Relaxed structures: P63/mmc La(0001) on Fm-3m BaS(100)

5 cells of La(0001) on 3 of BaS(100), with [1-100] along [001]; the film is strained by +2.2% and −1.7% in the plane and −0.2% along its normal. The learned potential PET-MAD placed the film on the substrate, for up to three pairs of terminations. DFT then relaxed up to 6 Å on each side of the interface, with the rest of the substrate held and the rest of the film rigid, and the same atoms of each slab alone.

The interface (Ba18La20S18), relaxed in r2SCAN+rVV10:
56
Lattice="4.517 4.517 0 -9.034 4.517 0 0 0 43.2" pbc="T T F"
S 0.002 0.002 7.624
Ba -2.255 2.259 7.618
S -4.515 4.519 7.624
S 0.002 4.519 7.624
Ba -6.772 6.776 7.618
Ba -2.255 6.776 7.618
S -2.257 2.264 10.75
S 2.26 2.264 10.75
S -2.257 6.781 10.75
Ba 0.004 0.004 10.758
Ba -4.513 4.521 10.758
Ba 0.004 4.521 10.758
S 0 0 13.966
Ba -2.259 2.258 13.966
Ba 2.259 2.259 13.966
S -4.517 4.517 13.966
S 0 4.517 13.966
Ba -2.259 6.775 13.966
Ba 0 0 17.16
S -2.259 2.258 17.16
S 2.259 2.259 17.16
Ba -4.517 4.517 17.16
Ba 0 4.517 17.16
S -2.259 6.775 17.16
S -4.501 4.531 20.31
S 0.008 0.008 20.383
Ba -2.243 2.257 20.351
Ba 2.258 2.273 20.35
S 0.009 4.524 20.384
Ba -2.242 6.791 20.356
Ba -4.474 4.558 23.394
S -2.297 2.329 23.542
S -6.705 6.734 23.542
Ba -0.037 0.061 23.587
Ba 0.061 4.48 23.589
S -2.22 6.812 23.576
La -2.719 2.664 26.431
La -6.377 6.303 26.428
La -2.124 6.9 26.479
La -0.38 0.21 27.517
La 0.214 4.138 27.521
La -3.975 5.066 29.399
La -1.409 2.296 29.999
La 2.324 3.096 29.996
La -7.401 4.052 30.069
La -0.437 6.083 30.06
La -3.422 2.957 32.941
La 0.192 3.86 32.941
La 3.805 4.764 32.941
La -6.132 5.667 32.941
La -2.519 6.571 32.941
La 0.768 1.756 35.707
La -5.556 3.563 35.707
La -1.942 4.466 35.707
La 1.672 5.37 35.707
La -4.652 7.176 35.707

The strained slab of P63/mmc La(0001) alone (La20), relaxed in r2SCAN+rVV10:
20
Lattice="4.517 4.517 0 -9.034 4.517 0 0 0 22.4" pbc="T T F"
La 0.652 4.18 6.841
La -5.693 5.983 6.844
La -2.05 6.881 6.85
La -0.253 0.553 6.863
La -2.98 3.263 6.854
La -0.82 2.742 9.7
La 2.791 3.644 9.681
La -7.141 4.546 9.694
La -3.531 5.452 9.688
La 0.084 6.354 9.687
La -0.235 0.634 12.75
La -2.946 3.345 12.75
La 0.668 4.248 12.75
La -5.656 6.055 12.75
La -2.042 6.958 12.75
La -2.369 1.24 15.515
La 1.245 2.144 15.515
La -5.079 3.95 15.515
La -1.466 4.854 15.515
La -4.176 7.564 15.515
